Relaxed crystal structures

Au4Sb4P8IF47 (P1), relaxed in HSE06+D3:
{"group": "P1", "cell": {"a": 8.228, "b": 8.997, "c": 16.804, "alpha": 88.99, "beta": 120.15, "gamma": 90.62}, "sites": [["I", "1a", 0.1277, 0.8229, 0.1926], ["Au", "1a", 0.001, -0.0106, 1.0016], ["Au", "1a", 0.0041, 0.0083, 0.5063], ["Au", "1a", 0.0005, 0.5111, 0.2502], ["Au", "1a", -0.0042, 0.4998, 0.7465], ["Sb", "1a", 0.9702, 0.0148, 0.257], ["Sb", "1a", -0.0014, 0, 0.7498], ["Sb", "1a", -0.0055, 0.481, -0.008], ["Sb", "1a", -0.0017, 0.5087, 0.4994], ["P", "1a", 0.316, 0.0311, 0.0601], ["P", "1a", 0.6825, 0.5298, 0.1682], ["P", "1a", 0.688, 0.9761, 0.4327], ["P", "1a", 0.3125, 0.4545, 0.3395], ["P", "1a", 0.3218, 0.0366, 0.5886], ["P", "1a", 0.6795, 0.5338, 0.6717], ["P", "1a", 0.6853, 0.9626, 0.918], ["P", "1a", 0.3129, 0.4688, 0.8218], ["F", "1a", 0.1553, 0.5903, 0.4575], ["F", "1a", 0.8581, 0.14, 0.3041], ["F", "1a", 0.8552, 0.3889, 0.0405], ["F", "1a", 0.1358, 0.577, 0.9457], ["F", "1a", 0.8324, 0.0759, 0.7855], ["F", "1a", 0.8419, 0.4261, 0.5412], ["F", "1a", 0.1649, 0.924, 0.7139], ["F", "1a", 0.1263, 0.1745, 0.2593], ["F", "1a", 0.8598, 0.6877, 0.4681], ["F", "1a", 0.8142, 0.8567, 0.2562], ["F", "1a", 0.1332, 0.305, 0.0108], ["F", "1a", 0.1481, 0.1734, 0.7934], ["F", "1a", 0.8578, 0.6584, 0.9734], ["F", "1a", 0.8495, 0.8266, 0.7056], ["F", "1a", 0.1391, 0.3307, 0.5322], ["F", "1a", 0.1779, 0.5404, 0.1117], ["F", "1a", 0.7859, 0.0718, 0.1354], ["F", "1a", 0.8341, 0.4356, 0.381], ["F", "1a", 0.1567, 0.9625, 0.3798], ["F", "1a", 0.1627, 0.5831, 0.6182], ["F", "1a", 0.8535, 0.0921, 0.6331], ["F", "1a", 0.8159, 0.4181, 0.8728], ["F", "1a", 0.1436, 0.9073, 0.8662], ["F", "1a", 0.4187, 0.1094, 0.1529], ["F", "1a", 0.6002, 0.6176, 0.0774], ["F", "1a", 0.5939, 0.9013, 0.3391], ["F", "1a", 0.3705, 0.3542, 0.4237], ["F", "1a", 0.4026, 0.1204, 0.6789], ["F", "1a", 0.5896, 0.6145, 0.5787], ["F", "1a", 0.6073, 0.8783, 0.8279], ["F", "1a", 0.4059, 0.3935, 0.9166], ["F", "1a", 0.3871, 0.1177, 0.0048], ["F", "1a", 0.5833, 0.6018, 0.2137], ["F", "1a", 0.6063, 0.8864, 0.4825], ["F", "1a", 0.4081, 0.3798, 0.293], ["F", "1a", 0.4196, 0.1159, 0.5431], ["F", "1a", 0.5978, 0.619, 0.7212], ["F", "1a", 0.5874, 0.8811, 0.9629], ["F", "1a", 0.3955, 0.381, 0.7737], ["F", "1a", 0.4437, 0.5876, 0.3835], ["F", "1a", 0.5733, 0.1193, 0.409], ["F", "1a", 0.575, 0.3833, 0.1359], ["F", "1a", 0.4305, 0.8875, 0.0829], ["F", "1a", 0.426, 0.6133, 0.8436], ["F", "1a", 0.5716, 0.1066, 0.8854], ["F", "1a", 0.5628, 0.3909, 0.6465], ["F", "1a", 0.4328, 0.8913, 0.6205]]}

CuAu4Sb4P8F47 (P1), relaxed in HSE06+D3:
{"group": "P1", "cell": {"a": 8.387, "b": 8.648, "c": 16.408, "alpha": 90.16, "beta": 120.96, "gamma": 91.19}, "sites": [["Cu", "1a", 0.0824, 0.7949, 0.1681], ["Au", "1a", 0.0106, 0.0097, 0.0269], ["Au", "1a", -0.0107, -0.0045, 0.4792], ["Au", "1a", -0.0035, 0.507, 0.2559], ["Au", "1a", 0.0012, 0.4988, 0.7457], ["Sb", "1a", -0.0114, -0.0099, 0.2415], ["Sb", "1a", 0.0057, 0, 0.7575], ["Sb", "1a", 0.0019, 0.5049, -0.0022], ["Sb", "1a", -0.0069, 0.4972, 0.4976], ["P", "1a", 0.3192, 0.0402, 0.0808], ["P", "1a", 0.6835, 0.5429, 0.172], ["P", "1a", 0.6796, 0.9706, 0.4202], ["P", "1a", 0.3054, 0.4587, 0.334], ["P", "1a", 0.3049, 0.0154, 0.5699], ["P", "1a", 0.6885, 0.52, 0.6752], ["P", "1a", 0.6923, 0.9895, 0.9385], ["P", "1a", 0.3154, 0.4801, 0.819], ["F", "1a", 0.1431, 0.5915, 0.4556], ["F", "1a", 0.8985, 0.1229, 0.3011], ["F", "1a", 0.8519, 0.4373, 0.0454], ["F", "1a", 0.1637, 0.5821, 0.96], ["F", "1a", 0.8619, 0.0997, 0.7991], ["F", "1a", 0.844, 0.4034, 0.54], ["F", "1a", 0.1522, 0.8993, 0.7181], ["F", "1a", 0.1433, 0.1728, 0.2521], ["F", "1a", 0.8373, 0.6695, 0.4582], ["F", "1a", 0.8122, 0.8382, 0.2454], ["F", "1a", 0.1625, 0.3411, 0.0588], ["F", "1a", 0.1791, 0.169, 0.8054], ["F", "1a", 0.8534, 0.68, 0.9494], ["F", "1a", 0.833, 0.8309, 0.7103], ["F", "1a", 0.1495, 0.3252, 0.5372], ["F", "1a", 0.1534, 0.6251, 0.1161], ["F", "1a", 0.7839, 0.0773, 0.1232], ["F", "1a", 0.8394, 0.4057, 0.3763], ["F", "1a", 0.176, 0.936, 0.3731], ["F", "1a", 0.1475, 0.5909, 0.6186], ["F", "1a", 0.8718, 0.0984, 0.6394], ["F", "1a", 0.856, 0.3925, 0.8844], ["F", "1a", 0.1398, 0.9034, 0.877], ["F", "1a", 0.4416, 0.1177, 0.1781], ["F", "1a", 0.6073, 0.6417, 0.0832], ["F", "1a", 0.5567, 0.8844, 0.3251], ["F", "1a", 0.3804, 0.3558, 0.4206], ["F", "1a", 0.3835, 0.089, 0.6687], ["F", "1a", 0.5876, 0.5966, 0.5783], ["F", "1a", 0.6135, 0.9285, 0.8371], ["F", "1a", 0.4174, 0.4174, 0.9199], ["F", "1a", 0.3727, 0.1316, 0.0191], ["F", "1a", 0.5815, 0.604, 0.2196], ["F", "1a", 0.6183, 0.8893, 0.4825], ["F", "1a", 0.3929, 0.3941, 0.28], ["F", "1a", 0.4146, 0.1075, 0.5347], ["F", "1a", 0.6129, 0.6069, 0.7288], ["F", "1a", 0.5876, 0.8838, 0.9705], ["F", "1a", 0.3951, 0.3825, 0.7714], ["F", "1a", 0.4274, 0.6053, 0.3778], ["F", "1a", 0.5766, 0.1227, 0.3999], ["F", "1a", 0.5735, 0.3914, 0.1287], ["F", "1a", 0.4187, 0.8885, 0.0935], ["F", "1a", 0.4218, 0.6336, 0.8344], ["F", "1a", 0.5906, 0.1411, 0.9208], ["F", "1a", 0.5796, 0.3664, 0.653], ["F", "1a", 0.4064, 0.862, 0.5954]]}

CuAu3Sb4P8F48 (P1), relaxed in HSE06+D3:
{"group": "P1", "cell": {"a": 8.22, "b": 8.635, "c": 16.398, "alpha": 89.37, "beta": 117.87, "gamma": 90.94}, "sites": [["Cu", "1a", -0.0083, 0.0492, 0.009], ["Au", "1a", 0.0022, 0.0001, 0.5026], ["Au", "1a", 0.0009, 0.495, 0.2498], ["Au", "1a", -0.0055, 0.5064, 0.7518], ["Sb", "1a", 0.0171, -0.0046, 0.2461], ["Sb", "1a", -0.0095, 0.0056, 0.7535], ["Sb", "1a", -0.0097, 0.5056, 0], ["Sb", "1a", 0.0002, 0.4995, 0.5009], ["P", "1a", 0.2919, 0.0176, 0.0742], ["P", "1a", 0.6897, 0.5252, 0.1731], ["P", "1a", 0.6917, 0.9801, 0.4204], ["P", "1a", 0.312, 0.4744, 0.3343], ["P", "1a", 0.3138, 0.0211, 0.5794], ["P", "1a", 0.6846, 0.5274, 0.6647], ["P", "1a", 0.7035, 0.9821, 0.9206], ["P", "1a", 0.3058, 0.4787, 0.8292], ["F", "1a", 0.1547, 0.5933, 0.4577], ["F", "1a", 0.8605, 0.1084, 0.2773], ["F", "1a", 0.8313, 0.4187, 0.0426], ["F", "1a", 0.1702, 0.8837, 0.2113], ["F", "1a", 0.1519, 0.5831, 0.957], ["F", "1a", 0.842, 0.1109, 0.7944], ["F", "1a", 0.8456, 0.4052, 0.5439], ["F", "1a", 0.1412, 0.9031, 0.7133], ["F", "1a", 0.1936, 0.1576, 0.2919], ["F", "1a", 0.8346, 0.6662, 0.4527], ["F", "1a", 0.8367, 0.837, 0.198], ["F", "1a", 0.0661, 0.2998, -0.0066], ["F", "1a", 0.1569, 0.1755, 0.791], ["F", "1a", 0.9142, 0.7068, 1.0083], ["F", "1a", 0.8232, 0.836, 0.7144], ["F", "1a", 0.1656, 0.3328, 0.549], ["F", "1a", 0.1819, 0.5191, 0.1219], ["F", "1a", 0.9148, 0.0941, 0.128], ["F", "1a", 0.8698, 0.3933, 0.3882], ["F", "1a", 0.1281, 0.8988, 0.3628], ["F", "1a", 0.1302, 0.6062, 0.6134], ["F", "1a", 0.8556, 0.0956, 0.6355], ["F", "1a", 0.801, 0.4853, 0.8782], ["F", "1a", 0.1187, 0.9138, 0.8712], ["F", "1a", 0.4043, 0.0916, 0.1701], ["F", "1a", 0.6028, 0.611, 0.081], ["F", "1a", 0.6118, 0.898, 0.3276], ["F", "1a", 0.3862, 0.3873, 0.426], ["F", "1a", 0.4034, 0.1017, 0.6727], ["F", "1a", 0.6156, 0.6154, 0.5734], ["F", "1a", 0.65, 0.8707, 0.8393], ["F", "1a", 0.3916, 0.3886, 0.9201], ["F", "1a", 0.3927, 0.0929, 0.0246], ["F", "1a", 0.6072, 0.6095, 0.2262], ["F", "1a", 0.5911, 0.8971, 0.4668], ["F", "1a", 0.4201, 0.3997, 0.2911], ["F", "1a", 0.4042, 0.1058, 0.5285], ["F", "1a", 0.5732, 0.6028, 0.7059], ["F", "1a", 0.6046, 0.9023, 0.9698], ["F", "1a", 0.3921, 0.4008, 0.7759], ["F", "1a", 0.4134, 0.6299, 0.3649], ["F", "1a", 0.5907, 0.1339, 0.3935], ["F", "1a", 0.5767, 0.3745, 0.1473], ["F", "1a", 0.3747, 0.8548, 0.0928], ["F", "1a", 0.4167, 0.6303, 0.8583], ["F", "1a", 0.5683, 0.1146, 0.8717], ["F", "1a", 0.5819, 0.3727, 0.6325], ["F", "1a", 0.4161, 0.8677, 0.603]]}

Au4Sb4P8IF47 (P1), relaxed in HSE06+D3:
{"group": "P1", "cell": {"a": 8.477, "b": 8.692, "c": 16.95, "alpha": 92, "beta": 120.18, "gamma": 90.74}, "sites": [["I", "1a", 0.5045, 0.1535, 0.2102], ["Au", "1a", 1.0099, 1.0082, 1.0019], ["Au", "1a", -0.0083, -0.0174, 0.5013], ["Au", "1a", -0.0026, 0.4991, 0.249], ["Au", "1a", -0.0031, 0.5, 0.7517], ["Sb", "1a", 0.0309, 0.004, 0.2603], ["Sb", "1a", 0, -0.0012, 0.7513], ["Sb", "1a", 0.005, 0.5062, -0.0013], ["Sb", "1a", -0.0256, 0.4848, 0.4977], ["P", "1a", 0.3207, 0.0292, 0.0654], ["P", "1a", 0.6999, 0.5432, 0.1487], ["P", "1a", 0.6865, 0.9515, 0.4463], ["P", "1a", 0.2991, 0.4816, 0.3532], ["P", "1a", 0.3015, 0.0118, 0.5779], ["P", "1a", 0.6895, 0.5149, 0.6861], ["P", "1a", 0.7008, 0.9903, 0.9232], ["P", "1a", 0.3035, 0.4856, 0.8136], ["F", "1a", 0.1138, 0.5828, 0.4537], ["F", "1a", 0.9511, 0.1181, 0.3297], ["F", "1a", 0.863, 0.4079, 0.0413], ["F", "1a", 0.1183, 0.8905, 0.1945], ["F", "1a", 0.1452, 0.6028, 0.9552], ["F", "1a", 0.8599, 0.0934, 0.7963], ["F", "1a", 0.8347, 0.3899, 0.5419], ["F", "1a", 0.1384, 0.9046, 0.7051], ["F", "1a", 0.1867, 0.1742, 0.2746], ["F", "1a", 0.8172, 0.6531, 0.4629], ["F", "1a", 0.8708, 0.8379, 0.2467], ["F", "1a", 0.1542, 0.3337, 0.0269], ["F", "1a", 0.1686, 0.1688, 0.798], ["F", "1a", 0.8523, 0.6772, 0.968], ["F", "1a", 0.8305, 0.8291, 0.7041], ["F", "1a", 0.1335, 0.318, 0.5337], ["F", "1a", 0.1596, 0.5933, 0.117], ["F", "1a", 0.8471, 0.0836, 0.1508], ["F", "1a", 0.8237, 0.3881, 0.3814], ["F", "1a", 0.215, 0.9238, 0.3698], ["F", "1a", 0.1264, 0.5849, 0.6133], ["F", "1a", 0.8627, 0.0978, 0.6402], ["F", "1a", 0.8464, 0.4163, 0.8806], ["F", "1a", 0.1366, 0.8982, 0.8613], ["F", "1a", 0.6621, 0.6607, 0.0771], ["F", "1a", 0.5702, 0.8635, 0.3544], ["F", "1a", 0.3583, 0.3712, 0.4305], ["F", "1a", 0.3843, 0.0931, 0.6724], ["F", "1a", 0.5886, 0.578, 0.5906], ["F", "1a", 0.6146, 0.9026, 0.8304], ["F", "1a", 0.4105, 0.4209, 0.9082], ["F", "1a", 0.3799, 0.1112, 0.0048], ["F", "1a", 0.5875, 0.6018, 0.1905], ["F", "1a", 0.6289, 0.8712, 0.5066], ["F", "1a", 0.4262, 0.4411, 0.3166], ["F", "1a", 0.3959, 0.102, 0.5367], ["F", "1a", 0.6132, 0.6122, 0.7351], ["F", "1a", 0.6025, 0.9117, 0.9664], ["F", "1a", 0.3737, 0.3907, 0.7608], ["F", "1a", 0.3898, 0.633, 0.4063], ["F", "1a", 0.585, 0.102, 0.4296], ["F", "1a", 0.5802, 0.4062, 0.0888], ["F", "1a", 0.4093, 0.8721, 0.0737], ["F", "1a", 0.4062, 0.6397, 0.8292], ["F", "1a", 0.6017, 0.1421, 0.8966], ["F", "1a", 0.5848, 0.3615, 0.6695], ["F", "1a", 0.406, 0.8625, 0.6008]]}

Au3Sb4P8IF48 (P-1), relaxed in HSE06+D3:
{"group": "P-1", "cell": {"a": 8.035, "b": 8.939, "c": 16.735, "alpha": 90.14, "beta": 117.19, "gamma": 88.37}, "sites": [["I", "1a", 0, 0, 0], ["Au", "1b", 0, 0, 0.5], ["Au", "2i", 0.0064, 0.5133, 0.2535], ["Sb", "2i", 0.015, 0.0167, 0.2603], ["Sb", "1c", 0, 0.5, 0], ["Sb", "1g", 0, 0.5, 0.5], ["P", "2i", 0.3485, 0.0537, 0.0996], ["P", "2i", 0.6918, 0.5458, 0.1683], ["P", "2i", 0.6872, 0.9656, 0.4218], ["P", "2i", 0.3217, 0.4798, 0.3344], ["F", "2i", 0.1493, 0.5995, 0.4577], ["F", "2i", 0.8398, 0.0782, 0.3012], ["F", "2i", 0.8488, 0.4165, 0.0468], ["F", "2i", 0.1921, 0.9558, 0.2206], ["F", "2i", 0.1539, 0.1898, 0.3104], ["F", "2i", 0.859, 0.679, 0.4875], ["F", "2i", 0.877, 0.843, 0.2105], ["F", "2i", 0.1729, 0.3359, 0.0461], ["F", "2i", 0.1349, 0.6019, 0.1087], ["F", "2i", 0.87, 0.1222, 0.1524], ["F", "2i", 0.8324, 0.4484, 0.3812], ["F", "2i", 0.1582, 0.9119, 0.3693], ["F", "2i", 0.4218, 0.151, 0.1831], ["F", "2i", 0.6196, 0.6374, 0.0814], ["F", "2i", 0.6181, 0.8715, 0.337], ["F", "2i", 0.4033, 0.3957, 0.424], ["F", "2i", 0.4455, 0.1181, 0.0476], ["F", "2i", 0.5858, 0.6223, 0.214], ["F", "2i", 0.5899, 0.893, 0.4711], ["F", "2i", 0.4175, 0.3971, 0.2859], ["F", "2i", 0.4316, 0.6238, 0.3614], ["F", "2i", 0.5671, 0.1091, 0.3857], ["F", "2i", 0.5826, 0.4027, 0.1348], ["F", "2i", 0.4643, 0.9084, 0.1373]]}

BiAu4Sb4P7F48 (P1), relaxed in HSE06+D3:
{"group": "P1", "cell": {"a": 8.487, "b": 8.421, "c": 16.358, "alpha": 91.45, "beta": 115.54, "gamma": 89.13}, "sites": [["Bi", "1a", 0.7401, 0.5064, 0.1815], ["Au", "1a", 0.953, 1.0042, 0.9876], ["Au", "1a", 0.0214, 0.0063, 0.5045], ["Au", "1a", 0.2634, 0.6769, 0.2639], ["Au", "1a", -0.0058, 0.5, 0.746], ["Sb", "1a", -0.0191, 0.0134, 0.2509], ["Sb", "1a", -0.0198, -0.0016, 0.7427], ["Sb", "1a", -0.0586, 0.5004, -0.0088], ["Sb", "1a", 0.0626, 0.51, 0.4971], ["P", "1a", 0.2496, 1.0213, 0.0518], ["P", "1a", 0.7252, 0.9768, 0.4358], ["P", "1a", 0.4011, 0.4639, 0.327], ["P", "1a", 0.3154, 0.0211, 0.5882], ["P", "1a", 0.6991, 0.5067, 0.6708], ["P", "1a", 0.6562, 0.9882, 0.9148], ["P", "1a", 0.2893, 0.4966, 0.8305], ["F", "1a", 0.2076, 0.646, 0.47], ["F", "1a", 0.8352, 0.1123, 0.2963], ["F", "1a", 0.7986, 0.3922, 0.0346], ["F", "1a", 0.1429, 0.9006, 0.211], ["F", "1a", 0.0891, 0.6094, 0.9534], ["F", "1a", 0.8193, 0.0855, 0.7828], ["F", "1a", 0.919, 0.374, 0.525], ["F", "1a", 0.1394, 0.9088, 0.7018], ["F", "1a", 0.0452, 0.2063, 0.2194], ["F", "1a", 0.8933, 0.6732, 0.4709], ["F", "1a", 0.9273, 0.8089, 0.2769], ["F", "1a", 0.1243, 0.359, 0.0566], ["F", "1a", 0.1361, 0.1685, 0.7968], ["F", "1a", 0.7589, 0.6434, 0.9271], ["F", "1a", 0.8254, 0.8276, 0.6874], ["F", "1a", 0.2293, 0.3444, 0.5242], ["F", "1a", 0.0074, 0.6374, 0.095], ["F", "1a", 0.8064, -0.0107, 0.133], ["F", "1a", 0.9559, 0.4409, 0.3741], ["F", "1a", 0.1742, 1.0221, 0.3646], ["F", "1a", 0.1705, 0.5806, 0.6193], ["F", "1a", 0.8702, 0.1136, 0.6347], ["F", "1a", 0.8638, 0.3649, 0.8883], ["F", "1a", 0.0901, 0.8845, 0.8509], ["F", "1a", 0.3419, 0.0893, 0.148], ["F", "1a", 0.5913, 0.6366, 0.0745], ["F", "1a", 0.6381, 0.8974, 0.3419], ["F", "1a", 0.3177, 0.3725, 0.3778], ["F", "1a", 0.3772, 0.1287, 0.6727], ["F", "1a", 0.6163, 0.5771, 0.5763], ["F", "1a", 0.5792, 0.9029, 0.8225], ["F", "1a", 0.3576, 0.4184, 0.9223], ["F", "1a", 0.326, 0.1178, 0.0004], ["F", "1a", 0.5916, 0.5847, 0.2452], ["F", "1a", 0.6467, 0.8804, 0.487], ["F", "1a", 0.4205, 0.3315, 0.2671], ["F", "1a", 0.4314, 0.0745, 0.5442], ["F", "1a", 0.6042, 0.5976, 0.7183], ["F", "1a", 0.5592, 0.9096, 0.9622], ["F", "1a", 0.3977, 0.4125, 0.788], ["F", "1a", 0.586, 0.4824, 0.4013], ["F", "1a", 0.6175, 0.1302, 0.4201], ["F", "1a", 0.5905, 0.3125, 0.1363], ["F", "1a", 0.344, 0.8625, 0.0619], ["F", "1a", 0.3758, 0.659, 0.8545], ["F", "1a", 0.562, 0.1484, 0.8907], ["F", "1a", 0.6081, 0.346, 0.6526], ["F", "1a", 0.4046, 0.8644, 0.6287]]}

Au4NbSb4P7F48 (P1), relaxed in HSE06+D3:
{"group": "P1", "cell": {"a": 8.321, "b": 8.727, "c": 16.694, "alpha": 90.47, "beta": 120.57, "gamma": 88.16}, "sites": [["Nb", "1a", 0.3427, 0.0888, 0.0777], ["Au", "1a", 0.9993, 1.0102, 1.0067], ["Au", "1a", -0.0215, 0.0011, 0.4924], ["Au", "1a", 0.0045, 0.5149, 0.2588], ["Au", "1a", 0.0125, 0.4915, 0.7508], ["Sb", "1a", -0.0349, 0.0072, 0.2458], ["Sb", "1a", -0.011, -0.0033, 0.7437], ["Sb", "1a", 0.0321, 0.4887, 0.0118], ["Sb", "1a", -0.003, 0.5043, 0.4995], ["P", "1a", 0.6906, 0.5475, 0.1662], ["P", "1a", 0.6646, 0.9703, 0.4242], ["P", "1a", 0.3186, 0.4756, 0.3425], ["P", "1a", 0.2937, 0.0213, 0.5753], ["P", "1a", 0.6968, 0.5154, 0.6771], ["P", "1a", 0.683, 0.9722, 0.9159], ["P", "1a", 0.3292, 0.4845, 0.8199], ["F", "1a", 0.1348, 0.6099, 0.4568], ["F", "1a", 0.9139, 0.1504, 0.3158], ["F", "1a", 0.8901, 0.3916, 0.0536], ["F", "1a", 0.0101, 0.8626, 0.1744], ["F", "1a", 0.1914, 0.568, 0.975], ["F", "1a", 0.8384, 0.0937, 0.7847], ["F", "1a", 0.8609, 0.3993, 0.543], ["F", "1a", 0.1373, 0.9007, 0.7004], ["F", "1a", 0.1036, 0.155, 0.227], ["F", "1a", 0.8449, 0.6815, 0.48], ["F", "1a", 0.8257, 0.8592, 0.2647], ["F", "1a", 0.2171, 0.3124, 0.0656], ["F", "1a", 0.1441, 0.1681, 0.7801], ["F", "1a", 0.8599, 0.6544, 0.9619], ["F", "1a", 0.8329, 0.8256, 0.7046], ["F", "1a", 0.1496, 0.3272, 0.5196], ["F", "1a", 0.1724, 0.5797, 0.1283], ["F", "1a", 0.7425, 0.0772, 0.137], ["F", "1a", 0.8281, 0.4428, 0.377], ["F", "1a", 0.1825, 0.9363, 0.3548], ["F", "1a", 0.1662, 0.5697, 0.6215], ["F", "1a", 0.8357, 0.0894, 0.6253], ["F", "1a", 0.9096, 0.3799, 0.9002], ["F", "1a", 0.1413, 0.9033, 0.8612], ["F", "1a", 0.4568, 0.1362, 0.2012], ["F", "1a", 0.6253, 0.6435, 0.0785], ["F", "1a", 0.5646, 0.8837, 0.3325], ["F", "1a", 0.3953, 0.3794, 0.4312], ["F", "1a", 0.3727, 0.1085, 0.6667], ["F", "1a", 0.5974, 0.5982, 0.5832], ["F", "1a", 0.6151, 0.8863, 0.8242], ["F", "1a", 0.4449, 0.4286, 0.9207], ["F", "1a", 0.371, 0.1631, -0.0159], ["F", "1a", 0.5752, 0.6163, 0.2056], ["F", "1a", 0.598, 0.8881, 0.4818], ["F", "1a", 0.4113, 0.3959, 0.2941], ["F", "1a", 0.3929, 0.0959, 0.5307], ["F", "1a", 0.6151, 0.6001, 0.7293], ["F", "1a", 0.5757, 0.8901, 0.9546], ["F", "1a", 0.4148, 0.3856, 0.7744], ["F", "1a", 0.4328, 0.6195, 0.379], ["F", "1a", 0.5463, 0.1192, 0.3986], ["F", "1a", 0.5891, 0.3982, 0.1251], ["F", "1a", 0.421, 0.8895, 0.0874], ["F", "1a", 0.4155, 0.639, 0.8263], ["F", "1a", 0.5644, 0.1215, 0.8794], ["F", "1a", 0.591, 0.3662, 0.6525], ["F", "1a", 0.4029, 0.8682, 0.6084]]}

Au4InSb4P8F47 (P1), relaxed in HSE06+D3:
{"group": "P1", "cell": {"a": 8.471, "b": 8.596, "c": 17.489, "alpha": 80.93, "beta": 121.44, "gamma": 93.93}, "sites": [["In", "1a", 0.0693, 0.7942, 0.1819], ["Au", "1a", 0.0106, -0.0451, 0.0138], ["Au", "1a", -0.0052, 0.0194, 0.5025], ["Au", "1a", -0.0279, 0.5202, 0.2727], ["Au", "1a", 0.0293, 0.5033, 0.7457], ["Sb", "1a", -0.0506, 0.1685, 0.2125], ["Sb", "1a", -0.0036, -0.0063, 0.7532], ["Sb", "1a", 0.0073, 0.4755, 0.0028], ["Sb", "1a", -0.0019, 0.529, 0.5064], ["P", "1a", 0.3057, 0.0266, 0.0547], ["P", "1a", 0.6549, 0.544, 0.1948], ["P", "1a", 0.6833, 0.9935, 0.4085], ["P", "1a", 0.2912, 0.4761, 0.3532], ["P", "1a", 0.3055, 0.0351, 0.5947], ["P", "1a", 0.7178, 0.5279, 0.6771], ["P", "1a", 0.6937, 0.9492, 0.9333], ["P", "1a", 0.3435, 0.4809, 0.8162], ["F", "1a", 0.0802, 0.6871, 0.4477], ["F", "1a", 0.8997, 0.0748, 0.3044], ["F", "1a", 0.8914, 0.4744, 0.0705], ["F", "1a", 0.1283, 0.4779, 0.9381], ["F", "1a", 0.8586, 0.1104, 0.7822], ["F", "1a", 0.913, 0.3738, 0.5644], ["F", "1a", 0.1383, 0.8791, 0.7251], ["F", "1a", 0.2722, 0.29, 0.384], ["F", "1a", 0.851, 0.6808, 0.5101], ["F", "1a", 0.5868, 0.6866, 0.2135], ["F", "1a", 0.1379, 0.2889, 0.0792], ["F", "1a", 0.1506, 0.1683, 0.7634], ["F", "1a", 0.8713, 0.6609, 0.9295], ["F", "1a", 0.8478, 0.816, 0.7466], ["F", "1a", 0.1446, 0.3759, 0.5037], ["F", "1a", 0.1978, 0.5993, 0.0833], ["F", "1a", 0.8175, 0.005, 0.1352], ["F", "1a", 0.7999, 0.4874, 0.3922], ["F", "1a", 0.1525, 0.9752, 0.268], ["F", "1a", 0.1989, 0.5722, 0.6196], ["F", "1a", 0.835, 0.0599, 0.6289], ["F", "1a", 0.8189, 0.3508, 0.9237], ["F", "1a", 0.1586, 0.9222, 0.8779], ["F", "1a", 0.4243, 0.0622, 0.1521], ["F", "1a", 0.5569, 0.5755, 0.0916], ["F", "1a", 0.6237, 0.8835, 0.3379], ["F", "1a", 0.435, 0.4939, 0.4528], ["F", "1a", 0.3749, 0.1404, 0.6683], ["F", "1a", 0.6183, 0.6592, 0.5978], ["F", "1a", 0.5978, 0.9388, 0.8323], ["F", "1a", 0.4478, 0.4261, 0.9182], ["F", "1a", 0.3359, 0.171, 0.0012], ["F", "1a", 0.5413, 0.4136, 0.2111], ["F", "1a", 0.5713, 0.9334, 0.4524], ["F", "1a", 0.3896, 0.4302, 0.306], ["F", "1a", 0.4161, 0.0933, 0.5499], ["F", "1a", 0.6438, 0.5529, 0.7372], ["F", "1a", 0.6052, 0.8112, 0.9638], ["F", "1a", 0.4232, 0.3694, 0.7848], ["F", "1a", 0.334, 0.6674, 0.3266], ["F", "1a", 0.5765, 0.1444, 0.3492], ["F", "1a", 0.7019, 0.2671, 0.1499], ["F", "1a", 0.4281, 0.9033, 0.0553], ["F", "1a", 0.4436, 0.6336, 0.8115], ["F", "1a", 0.5898, 0.0885, 0.9326], ["F", "1a", 0.6089, 0.3837, 0.6361], ["F", "1a", 0.4059, 0.8794, 0.6495]]}

Au4PaSb3P8F48 (P-1), relaxed in HSE06+D3:
{"group": "P-1", "cell": {"a": 8.264, "b": 8.955, "c": 16.52, "alpha": 90.04, "beta": 120.16, "gamma": 90.39}, "sites": [["Au", "1a", 0, 0, 0], ["Au", "1b", 0, 0, 0.5], ["Au", "2i", 0.0055, 0.498, 0.2551], ["Sb", "2i", 0.0028, -0.0019, 0.2512], ["Pa", "1c", 0, 0.5, 0], ["Sb", "1g", 0, 0.5, 0.5], ["P", "2i", 0.3172, 0.027, 0.0792], ["P", "2i", 0.6901, 0.5296, 0.1751], ["P", "2i", 0.6841, 0.9674, 0.4212], ["P", "2i", 0.3209, 0.4661, 0.3317], ["F", "2i", 0.1603, 0.5796, 0.46], ["F", "2i", 0.8462, 0.0794, 0.2924], ["F", "2i", 0.8294, 0.4064, 0.0463], ["F", "2i", 0.1593, 0.9171, 0.2099], ["F", "2i", 0.1506, 0.1744, 0.2895], ["F", "2i", 0.8541, 0.675, 0.4598], ["F", "2i", 0.8551, 0.8219, 0.2131], ["F", "2i", 0.1641, 0.307, 0.0392], ["F", "2i", 0.176, 0.5891, 0.1329], ["F", "2i", 0.8481, 0.0816, 0.1319], ["F", "2i", 0.8465, 0.4128, 0.3809], ["F", "2i", 0.1579, 0.9148, 0.3706], ["F", "2i", 0.4085, 0.1073, 0.1737], ["F", "2i", 0.6037, 0.6115, 0.0817], ["F", "2i", 0.596, 0.8847, 0.3276], ["F", "2i", 0.4091, 0.384, 0.4251], ["F", "2i", 0.4081, 0.1069, 0.0304], ["F", "2i", 0.6038, 0.6129, 0.2247], ["F", "2i", 0.5979, 0.8838, 0.4711], ["F", "2i", 0.4044, 0.3822, 0.281], ["F", "2i", 0.437, 0.6103, 0.3599], ["F", "2i", 0.5706, 0.1114, 0.3933], ["F", "2i", 0.5744, 0.3851, 0.1464], ["F", "2i", 0.4251, 0.8799, 0.1064]]}
